Relaxed point defects in CuAlO2 (R-3m)

Each is one defect in a periodic cell, named by the atoms that it adds and removes. Nearby atoms may have rearranged, and its site needn't be the most stable one. Unless it was free, the lattice is the bulk crystal's, which may come from another functional.

One Cu vacancy (Al25Cu24O50), relaxed in PBEsol:
99
Lattice="-7.1242 -4.1131 5.6341 0 8.2263 5.6341 -7.1242 4.1131 -5.6341" pbc="T T T"
O -7.124 4.113 -3.752
Al -8.515 3.31 -2.858
Al -5.733 3.31 -2.858
Al -7.124 5.719 -2.858
O -9.962 2.475 -1.859
O -4.286 2.475 -1.859
O -7.124 7.39 -1.859
O -7.124 2.441 -1.841
O -8.572 4.949 -1.841
O -5.676 4.949 -1.841
Cu -11.345 0 0
Cu -8.55 0 0
Cu -5.699 0 0
Cu -2.903 0 0
Cu -9.965 2.473 -0.008
Cu -7.124 2.456 0
Cu -4.283 2.473 -0.008
Cu -1.452 2.514 0
Cu -8.559 4.942 0
Cu -5.689 4.942 0
Cu -2.849 4.935 0
Cu -7.124 7.394 -0.008
Cu -4.275 7.404 0
Cu -5.672 9.825 0
O -11.387 0.004 1.842
O -2.861 0.004 1.842
O -12.814 2.476 1.842
O -9.969 2.471 1.846
O -4.279 2.471 1.846
O -1.434 2.476 1.842
O -7.124 7.398 1.846
O -8.551 9.86 1.842
O -5.697 9.86 1.842
O -8.548 0.005 1.85
O -5.701 0.005 1.85
O -7.124 2.47 1.85
O -11.393 4.934 1.85
O -8.547 4.935 1.85
O -5.701 4.935 1.85
O -2.855 4.934 1.85
O -9.97 7.4 1.85
O -4.278 7.4 1.85
Al -9.977 -0.828 2.817
Al -7.124 -0.822 2.818
Al -4.272 -0.828 2.817
Al -11.398 1.645 2.816
Al -8.549 1.645 2.817
Al -5.699 1.645 2.817
Al -2.85 1.645 2.816
Al -12.829 4.113 2.817
Al -9.974 4.113 2.817
Al -7.124 4.113 2.817
Al -4.275 4.113 2.817
Al -1.419 4.113 2.817
Al -11.398 6.581 2.818
Al -8.549 6.581 2.817
Al -5.699 6.581 2.817
Al -2.85 6.581 2.818
Al -7.124 9.049 2.816
Al -9.977 9.054 2.817
Al -4.272 9.054 2.817
O -8.551 -1.633 3.792
O -5.697 -1.633 3.792
O -9.97 0.826 3.784
O -7.124 0.828 3.788
O -4.278 0.826 3.784
O -11.393 3.292 3.784
O -8.547 3.291 3.784
O -5.701 3.291 3.784
O -2.855 3.292 3.784
O -12.814 5.751 3.792
O -9.969 5.756 3.788
O -7.124 5.756 3.784
O -4.279 5.756 3.788
O -1.434 5.751 3.792
O -11.387 8.222 3.792
O -8.548 8.221 3.784
O -5.701 8.221 3.784
O -2.861 8.222 3.792
Cu -5.672 -1.599 5.634
Cu -7.124 0.832 5.642
Cu -4.275 0.822 5.634
Cu -8.559 3.285 5.634
Cu -5.689 3.285 5.634
Cu -2.849 3.291 5.634
Cu -1.452 5.712 5.634
Cu -9.965 5.754 5.642
Cu -7.124 5.77 5.634
Cu -4.283 5.754 5.642
O -7.124 0.836 7.493
O -8.572 3.277 7.475
O -5.676 3.277 7.475
O -9.962 5.752 7.493
O -7.124 5.785 7.475
O -4.286 5.752 7.493
Al -7.124 2.507 8.492
Al -8.515 4.916 8.492
Al -5.733 4.916 8.492
O -7.124 4.113 9.386
